Relaxed structures: F-43m SiGe(110) on Pna21 MgSiN2(010)

4 cells of SiGe(110) on 3 of MgSiN2(010), with [001] along [100]; the film is strained by −4.6% and −4.9% in the plane and +3.6% along its normal. The learned potential PET-MAD placed the film on the substrate, for up to three pairs of terminations. DFT then relaxed up to 6 Å on each side of the interface, with the rest of the substrate held and the rest of the film rigid, and the same atoms of each slab alone.

The interface (Ge48H8Mg36N72Si84), relaxed in r2SCAN+rVV10:
248
Lattice="0 5.2609 0 -14.9217 0 0 0 0 57.6" pbc="T T F"
N -12.028 2.103 7.215
N -7.054 2.103 7.215
N -2.08 2.103 7.215
Mg -10.006 2.171 7.372
Mg -5.032 2.171 7.372
Mg -0.058 2.171 7.372
N -14.2 0.272 7.611
N -9.226 0.272 7.611
N -4.252 0.272 7.611
Si -12.575 0.647 7.708
Si -7.601 0.647 7.708
Si -2.627 0.647 7.708
N -11.72 4.99 8.838
N -6.746 4.99 8.838
N -1.772 4.99 8.838
Mg -12.447 3.116 8.949
Mg -7.473 3.116 8.949
Mg -2.499 3.116 8.949
Si -9.989 4.886 9.01
Si -5.016 4.886 9.01
Si -0.042 4.886 9.01
N -14.544 3.203 9.192
N -9.571 3.203 9.192
N -4.597 3.203 9.192
N -14.539 0.575 10.431
N -9.565 0.575 10.431
N -4.591 0.575 10.431
Si -10.015 2.266 10.608
Si -5.042 2.266 10.608
Si -0.068 2.266 10.608
Mg -12.431 0.452 10.673
Mg -7.457 0.452 10.673
Mg -2.483 0.452 10.673
N -11.742 2.385 10.802
N -6.768 2.385 10.802
N -1.794 2.385 10.802
N -14.225 2.888 12.036
N -9.251 2.888 12.036
N -4.277 2.888 12.036
Si -12.499 3 12.231
Si -7.525 3 12.231
Si -2.551 3 12.231
Mg -9.95 4.82 12.214
Mg -4.976 4.82 12.214
Mg -0.003 4.82 12.214
N -12.052 4.688 12.423
N -7.078 4.688 12.423
N -2.104 4.688 12.423
N -12.052 2.057 13.643
N -7.078 2.057 13.643
N -2.104 2.057 13.643
Si -12.499 0.37 13.836
Si -7.525 0.37 13.836
Si -2.551 0.37 13.836
Mg -9.95 2.189 13.853
Mg -4.976 2.189 13.853
Mg -0.003 2.189 13.853
N -14.228 0.257 14.028
N -9.254 0.257 14.028
N -4.28 0.257 14.028
N -11.741 5.004 15.261
N -6.767 5.004 15.261
N -1.793 5.004 15.261
Mg -12.437 3.072 15.437
Mg -7.463 3.072 15.437
Mg -2.489 3.072 15.437
Si -10.012 4.891 15.453
Si -5.038 4.891 15.453
Si -0.065 4.891 15.453
N -14.539 3.204 15.646
N -9.565 3.204 15.646
N -4.591 3.204 15.646
N -14.539 0.573 16.866
N -9.565 0.573 16.866
N -4.591 0.573 16.866
Mg -12.437 0.441 17.076
Mg -7.463 0.441 17.076
Mg -2.489 0.441 17.076
Si -10.012 2.261 17.059
Si -5.038 2.261 17.059
Si -0.065 2.261 17.059
N -11.741 2.373 17.251
N -6.767 2.373 17.251
N -1.793 2.373 17.251
N -14.228 2.888 18.484
N -9.254 2.888 18.484
N -4.28 2.888 18.484
Si -12.499 3 18.676
Si -7.525 3 18.676
Si -2.551 3 18.676
Mg -9.95 4.82 18.659
Mg -4.976 4.82 18.659
Mg -0.003 4.82 18.659
N -12.052 4.688 18.869
N -7.078 4.688 18.869
N -2.104 4.688 18.869
N -12.052 2.057 20.089
N -7.078 2.057 20.089
N -2.104 2.057 20.089
Si -12.493 0.363 20.305
Si -7.532 0.362 20.278
Si -2.553 0.387 20.271
Mg -9.958 2.171 20.332
Mg -4.975 2.18 20.268
Mg -0.007 2.193 20.267
N -4.28 0.267 20.431
N -9.262 0.212 20.507
N -14.222 0.286 20.462
N -6.759 4.979 21.674
N -1.809 5.079 21.721
Si -5.031 4.876 21.832
N -11.745 4.994 21.773
Mg -7.475 3.073 21.861
Mg -2.445 3.136 21.855
Si -0.07 4.942 21.882
Mg -12.445 3.03 21.981
N -14.587 3.239 21.979
N -4.565 3.202 22.007
Si -10.012 4.845 21.951
N -9.55 3.151 22.226
N -4.623 0.569 23.228
N -9.463 0.485 23.343
N -14.58 0.645 23.303
Si -5.006 2.258 23.404
Mg -7.375 0.439 23.485
Mg -2.547 0.601 23.509
Si -0.031 2.36 23.453
Si -9.935 2.126 23.626
N -6.725 2.376 23.622
Mg -12.481 0.387 23.711
N -1.758 2.538 23.727
N -11.633 2.284 23.88
N -14.083 3.205 24.62
N -4.281 2.883 24.799
Mg -4.935 4.804 25.013
Mg -0.266 4.799 25.039
N -9.024 2.601 25.145
Si -2.635 3.144 25.099
Mg -9.618 4.601 25.066
Si -7.248 2.917 25.161
Si -12.5 3.099 25.17
N -7.123 4.65 25.308
N -11.671 4.617 25.446
N -2.566 4.88 25.375
Si -3.22 0.428 26.844
Ge -9.329 1.509 26.843
Ge -5.608 1.769 26.791
Si -7.319 0.196 26.897
Si -11.401 0.257 26.918
Si -14.776 0.674 27.148
Ge -1.696 2.139 27.078
Ge -12.874 1.975 27.203
Si -9.278 2.85 28.908
Si -5.439 2.94 28.891
Ge -7.392 4.219 28.907
Ge -3.683 4.499 28.909
Ge -11.002 4.421 28.991
Si -1.774 3.211 29.117
Ge -14.818 4.586 29.077
Si -12.946 3.183 29.157
Si -7.349 0.321 30.93
Si -11.062 0.406 31.008
Si -3.652 0.417 30.986
Ge -9.192 1.74 31.009
Ge -12.93 1.798 31.046
Ge -5.511 1.778 30.979
Ge -1.79 1.817 31.02
Si -14.823 0.477 31.087
Si -12.953 3.036 33.022
Si -9.222 3.036 33.022
Si -5.492 3.036 33.022
Si -1.762 3.036 33.022
Ge -14.817 4.423 33.022
Ge -11.087 4.423 33.022
Ge -7.357 4.423 33.022
Ge -3.626 4.423 33.022
Si -14.818 0.406 35.047
Si -11.088 0.406 35.047
Si -7.357 0.406 35.047
Si -3.627 0.406 35.047
Ge -12.952 1.793 35.047
Ge -9.222 1.793 35.047
Ge -5.491 1.793 35.047
Ge -1.761 1.793 35.047
Si -12.953 3.036 37.072
Si -9.222 3.036 37.072
Si -5.492 3.036 37.072
Si -1.762 3.036 37.072
Ge -14.817 4.423 37.072
Ge -11.087 4.423 37.072
Ge -7.357 4.423 37.072
Ge -3.626 4.423 37.072
Si -14.818 0.406 39.097
Si -11.088 0.406 39.097
Si -7.357 0.406 39.097
Si -3.627 0.406 39.097
Ge -12.952 1.793 39.097
Ge -9.222 1.793 39.097
Ge -5.491 1.793 39.097
Ge -1.761 1.793 39.097
Si -12.953 3.036 41.122
Si -9.222 3.036 41.122
Si -5.492 3.036 41.122
Si -1.762 3.036 41.122
Ge -14.817 4.423 41.122
Ge -11.087 4.423 41.122
Ge -7.357 4.423 41.122
Ge -3.626 4.423 41.122
Si -14.818 0.406 43.147
Si -11.088 0.406 43.147
Si -7.357 0.406 43.147
Si -3.627 0.406 43.147
Ge -12.952 1.793 43.147
Ge -9.222 1.793 43.147
Ge -5.491 1.793 43.147
Ge -1.761 1.793 43.147
Si -12.953 3.038 45.166
Si -9.223 3.038 45.166
Si -5.492 3.038 45.166
Si -1.762 3.038 45.166
Ge -14.817 4.423 45.164
Ge -11.086 4.423 45.164
Ge -7.356 4.423 45.164
Ge -3.626 4.423 45.164
Si -14.817 0.401 47.187
Si -11.086 0.401 47.187
Si -7.356 0.401 47.187
Si -3.625 0.401 47.187
Ge -12.95 1.799 47.184
Ge -9.22 1.799 47.184
Ge -5.489 1.799 47.184
Ge -1.759 1.799 47.184
Si -12.952 3.035 49.206
Si -9.222 3.035 49.206
Si -5.491 3.035 49.206
Si -1.761 3.035 49.206
Ge -14.817 4.418 49.2
Ge -11.086 4.418 49.2
Ge -7.356 4.418 49.2
Ge -3.626 4.418 49.2
H -12.945 2.072 50.345
H -9.215 2.072 50.345
H -5.484 2.072 50.345
H -1.754 2.072 50.345
H -14.816 0.132 50.385
H -11.085 0.132 50.385
H -7.355 0.132 50.385
H -3.625 0.132 50.385

The strained slab of F-43m SiGe(110) alone (Ge48H8Si48), relaxed in r2SCAN+rVV10:
104
Lattice="0 5.2609 0 -14.9217 0 0 0 0 38.4" pbc="T T F"
Ge -12.964 2.09 7.256
Ge -9.233 2.09 7.256
Ge -5.503 2.09 7.256
Ge -1.772 2.09 7.256
Si -14.829 0.97 8.225
Si -11.098 0.97 8.225
Si -7.368 0.97 8.225
Si -3.638 0.97 8.226
Si -12.963 2.941 9.57
Si -9.233 2.941 9.57
Si -5.503 2.94 9.57
Si -1.772 2.941 9.57
Ge -14.829 4.427 9.742
Ge -11.098 4.427 9.742
Ge -7.368 4.427 9.742
Ge -3.638 4.427 9.742
Ge -12.963 1.796 11.689
Ge -9.233 1.796 11.689
Ge -5.502 1.796 11.689
Ge -1.772 1.796 11.689
Si -14.828 0.385 11.763
Si -11.098 0.385 11.763
Si -7.367 0.385 11.763
Si -3.637 0.385 11.763
Si -12.962 3.007 13.752
Si -9.232 3.007 13.752
Si -5.501 3.007 13.752
Si -1.771 3.007 13.752
Ge -14.827 4.393 13.753
Ge -11.096 4.393 13.753
Ge -7.366 4.393 13.753
Ge -3.636 4.393 13.753
Si -14.827 0.376 15.777
Si -11.097 0.376 15.777
Si -7.367 0.376 15.777
Si -3.636 0.376 15.777
Ge -12.962 1.763 15.777
Ge -9.231 1.763 15.777
Ge -5.501 1.763 15.777
Ge -1.77 1.763 15.777
Si -12.962 3.007 17.802
Si -9.232 3.007 17.802
Si -5.501 3.007 17.802
Si -1.771 3.007 17.802
Ge -14.827 4.393 17.802
Ge -11.096 4.393 17.802
Ge -7.366 4.393 17.802
Ge -3.636 4.393 17.802
Si -14.827 0.376 19.827
Si -11.097 0.376 19.827
Si -7.367 0.376 19.827
Si -3.636 0.376 19.827
Ge -12.962 1.763 19.828
Ge -9.231 1.763 19.828
Ge -5.501 1.763 19.828
Ge -1.77 1.763 19.828
Si -12.962 3.007 21.852
Si -9.232 3.007 21.852
Si -5.501 3.007 21.852
Si -1.771 3.007 21.852
Ge -14.827 4.393 21.852
Ge -11.096 4.393 21.852
Ge -7.366 4.393 21.852
Ge -3.636 4.393 21.852
Si -14.827 0.376 23.877
Si -11.097 0.376 23.877
Si -7.367 0.376 23.877
Si -3.636 0.376 23.877
Ge -12.962 1.763 23.877
Ge -9.231 1.763 23.877
Ge -5.501 1.763 23.877
Ge -1.77 1.763 23.877
Si -12.963 3.009 25.896
Si -9.232 3.009 25.896
Si -5.502 3.009 25.896
Si -1.771 3.009 25.896
Ge -14.826 4.393 25.894
Ge -11.096 4.393 25.894
Ge -7.365 4.393 25.894
Ge -3.635 4.393 25.894
Si -14.826 0.371 27.917
Si -11.096 0.371 27.917
Si -7.365 0.371 27.917
Si -3.635 0.371 27.917
Ge -12.96 1.769 27.914
Ge -9.229 1.769 27.914
Ge -5.499 1.769 27.914
Ge -1.768 1.769 27.914
Si -12.961 3.005 29.937
Si -9.231 3.005 29.937
Si -5.5 3.005 29.937
Si -1.77 3.005 29.937
Ge -14.826 4.388 29.93
Ge -11.096 4.388 29.93
Ge -7.365 4.388 29.93
Ge -3.635 4.388 29.93
H -14.825 0.103 31.116
H -11.095 0.103 31.116
H -7.364 0.103 31.116
H -3.634 0.103 31.116
H -12.954 2.042 31.075
H -9.224 2.042 31.075
H -5.494 2.042 31.075
H -1.763 2.042 31.075

The interface (Ge48H8Mg36N72Si84), relaxed in r2SCAN+rVV10:
248
Lattice="0 5.2609 0 -14.9217 0 0 0 0 57.6" pbc="T T F"
N -14.253 2.891 7.212
N -9.279 2.891 7.212
N -4.306 2.891 7.212
Mg -9.999 4.757 7.367
Mg -5.025 4.757 7.367
Mg -0.051 4.757 7.367
N -12.012 4.677 7.634
N -7.038 4.677 7.634
N -2.064 4.677 7.634
Si -12.716 3.144 7.692
Si -7.742 3.144 7.692
Si -2.768 3.144 7.692
N -12.038 2.048 8.816
N -7.064 2.048 8.816
N -2.09 2.048 8.816
Si -12.505 0.367 9.001
Si -7.532 0.367 9.001
Si -2.558 0.367 9.001
Mg -9.982 2.175 8.984
Mg -5.009 2.175 8.984
Mg -0.035 2.175 8.984
N -14.232 0.256 9.187
N -9.258 0.256 9.187
N -4.284 0.256 9.187
N -11.746 5.019 10.44
N -6.772 5.019 10.44
N -1.798 5.019 10.44
Mg -12.438 3.079 10.639
Mg -7.464 3.079 10.639
Mg -2.49 3.079 10.639
Si -10.015 4.893 10.619
Si -5.041 4.893 10.619
Si -0.067 4.893 10.619
N -14.549 3.203 10.813
N -9.575 3.203 10.813
N -4.601 3.203 10.813
N -14.541 0.576 12.033
N -9.567 0.576 12.033
N -4.593 0.576 12.033
Mg -12.437 0.441 12.247
Mg -7.463 0.441 12.247
Mg -2.489 0.441 12.247
Si -10.012 2.261 12.23
Si -5.038 2.261 12.23
Si -0.065 2.261 12.23
N -11.741 2.373 12.422
N -6.767 2.373 12.422
N -1.793 2.373 12.422
N -14.228 2.888 13.655
N -9.254 2.888 13.655
N -4.28 2.888 13.655
Si -12.499 3 13.847
Si -7.525 3 13.847
Si -2.551 3 13.847
Mg -9.95 4.82 13.83
Mg -4.976 4.82 13.83
Mg -0.003 4.82 13.83
N -12.052 4.688 14.04
N -7.078 4.688 14.04
N -2.104 4.688 14.04
N -12.052 2.057 15.26
N -7.078 2.057 15.26
N -2.104 2.057 15.26
Si -12.499 0.37 15.453
Si -7.525 0.37 15.453
Si -2.551 0.37 15.453
Mg -9.95 2.189 15.47
Mg -4.976 2.189 15.47
Mg -0.003 2.189 15.47
N -14.228 0.257 15.645
N -9.254 0.257 15.645
N -4.28 0.257 15.645
N -11.741 5.004 16.878
N -6.767 5.004 16.878
N -1.793 5.004 16.878
Mg -12.437 3.072 17.053
Mg -7.463 3.072 17.053
Mg -2.489 3.072 17.053
Si -10.012 4.891 17.07
Si -5.038 4.891 17.07
Si -0.065 4.891 17.07
N -14.539 3.204 17.263
N -9.565 3.204 17.263
N -4.591 3.204 17.263
N -14.539 0.573 18.483
N -9.565 0.573 18.483
N -4.591 0.573 18.483
Mg -12.437 0.441 18.692
Mg -7.463 0.441 18.692
Mg -2.489 0.441 18.692
Si -10.012 2.261 18.675
Si -5.038 2.261 18.675
Si -0.065 2.261 18.675
N -11.741 2.373 18.868
N -6.767 2.373 18.868
N -1.793 2.373 18.868
N -14.228 2.888 20.1
N -9.254 2.888 20.1
N -4.28 2.888 20.1
Si -12.498 3.012 20.306
Si -7.529 2.991 20.296
Si -2.55 3.005 20.278
Mg -9.94 4.819 20.283
Mg -4.978 4.809 20.268
Mg -0.014 4.819 20.26
N -12.02 4.697 20.502
N -7.083 4.68 20.496
N -2.126 4.694 20.459
N -7.082 2.042 21.708
N -2.099 2.059 21.676
N -12.062 2.093 21.753
Si -12.488 0.386 21.91
Si -7.525 0.357 21.91
Si -2.561 0.382 21.865
Mg -4.995 2.15 21.876
Mg -9.959 2.179 21.916
N -14.214 0.257 22.024
Mg -14.886 2.217 21.966
N -9.249 0.248 22.127
N -4.292 0.242 22.102
N -6.763 4.996 23.337
N -1.827 5.004 23.259
Mg -2.533 3.104 23.399
N -11.707 5.056 23.379
Mg -7.378 3.041 23.538
Si -9.981 4.85 23.546
Si -5.047 4.822 23.498
Si -0.098 4.995 23.471
Mg -12.475 3.155 23.621
N -4.632 3.132 23.66
N -9.487 3.157 23.707
N -14.566 3.346 23.757
N -14.626 0.817 24.702
N -4.619 0.443 24.98
N -9.409 0.477 25.005
Mg -2.426 0.445 25.08
Mg -12.627 0.647 25.096
Si -9.892 2.198 25.114
Si -4.909 2.196 25.137
Si -0.242 2.368 25.095
Mg -7.304 0.462 25.193
N -2.006 2.429 25.221
N -11.585 2.397 25.413
N -6.638 2.354 25.422
Si -3.117 2.932 26.524
Si -7.019 3.454 26.729
Ge -9.323 4.466 26.741
Si -11.404 3.247 26.944
Ge -4.907 4.723 26.871
Si -14.68 3.198 27.224
Ge -1.525 4.72 27.237
Ge -13.033 4.827 27.267
Si -9.016 0.654 28.819
Ge -7.181 2.181 28.831
Si -5.25 0.819 28.87
Ge -10.888 2.044 28.949
Ge -3.38 2.19 28.881
Si -12.749 0.668 29.247
Si -1.645 0.671 29.19
Ge -14.649 1.979 29.195
Ge -5.321 4.779 30.937
Si -10.826 3.304 30.989
Si -7.163 3.334 30.964
Si -3.482 3.341 30.982
Ge -9.002 4.763 30.954
Si -14.651 3.353 31.081
Ge -12.72 4.627 31.146
Ge -1.617 4.682 31.135
Si -12.762 0.709 33.042
Si -9.032 0.709 33.042
Si -5.301 0.709 33.042
Si -1.571 0.709 33.042
Ge -14.627 2.096 33.043
Ge -10.897 2.096 33.043
Ge -7.166 2.096 33.043
Ge -3.436 2.096 33.043
Si -14.628 3.34 35.067
Si -10.897 3.34 35.067
Si -7.167 3.34 35.067
Si -3.436 3.34 35.067
Ge -12.762 4.726 35.068
Ge -9.031 4.726 35.068
Ge -5.301 4.726 35.068
Ge -1.571 4.726 35.068
Si -12.762 0.709 37.092
Si -9.032 0.709 37.092
Si -5.301 0.709 37.092
Si -1.571 0.709 37.092
Ge -14.627 2.096 37.093
Ge -10.897 2.096 37.093
Ge -7.166 2.096 37.093
Ge -3.436 2.096 37.093
Si -14.628 3.34 39.117
Si -10.897 3.34 39.117
Si -7.167 3.34 39.117
Si -3.436 3.34 39.117
Ge -12.762 4.726 39.117
Ge -9.031 4.726 39.117
Ge -5.301 4.726 39.117
Ge -1.571 4.726 39.117
Si -12.762 0.709 41.142
Si -9.032 0.709 41.142
Si -5.301 0.709 41.142
Si -1.571 0.709 41.142
Ge -14.627 2.096 41.142
Ge -10.897 2.096 41.142
Ge -7.166 2.096 41.142
Ge -3.436 2.096 41.142
Si -14.628 3.34 43.167
Si -10.897 3.34 43.167
Si -7.167 3.34 43.167
Si -3.436 3.34 43.167
Ge -12.762 4.726 43.167
Ge -9.031 4.726 43.167
Ge -5.301 4.726 43.167
Ge -1.571 4.726 43.167
Si -12.763 0.711 45.186
Si -9.032 0.711 45.186
Si -5.302 0.711 45.186
Si -1.571 0.711 45.186
Ge -14.627 2.096 45.184
Ge -10.896 2.096 45.184
Ge -7.166 2.096 45.184
Ge -3.435 2.096 45.184
Si -14.626 3.334 47.207
Si -10.896 3.334 47.207
Si -7.165 3.334 47.207
Si -3.435 3.334 47.207
Ge -12.76 4.732 47.204
Ge -9.029 4.732 47.204
Ge -5.299 4.732 47.204
Ge -1.568 4.732 47.204
Si -12.762 0.708 49.227
Si -9.031 0.708 49.227
Si -5.301 0.708 49.227
Si -1.57 0.708 49.227
Ge -14.626 2.091 49.22
Ge -10.896 2.091 49.22
Ge -7.166 2.091 49.22
Ge -3.435 2.091 49.22
H -14.626 3.066 50.406
H -10.895 3.066 50.406
H -7.165 3.066 50.406
H -3.434 3.066 50.406
H -12.755 5.006 50.365
H -9.024 5.006 50.365
H -5.294 5.006 50.365
H -1.563 5.006 50.365
